Relaxed crystal structures

MgZr3N (Pm-3m), relaxed in revTPSS:
{"group": "Pm-3m", "cell": {"a": 4.505}, "sites": [["Mg", "1a", 0, 0, 0], ["Zr", "3c", 0, 0.5, 0.5], ["N", "1b", 0.5, 0.5, 0.5]]}

Zr6F (R-3), no spin, relaxed in r2SCAN:
{"group": "R-3", "cell": {"a": 5.666, "c": 15.763}, "sites": [["F", "3a", 0, 0, 0], ["Zr", "18f", 0.3404, 0.0003, 0.0871]]}

Zr6O (R-3), no spin, relaxed in r2SCAN:
{"group": "R-3", "cell": {"a": 5.649, "c": 15.527}, "sites": [["O", "3a", 0, 0, 0], ["Zr", "18f", 0.3287, -0.0003, 0.0851]]}
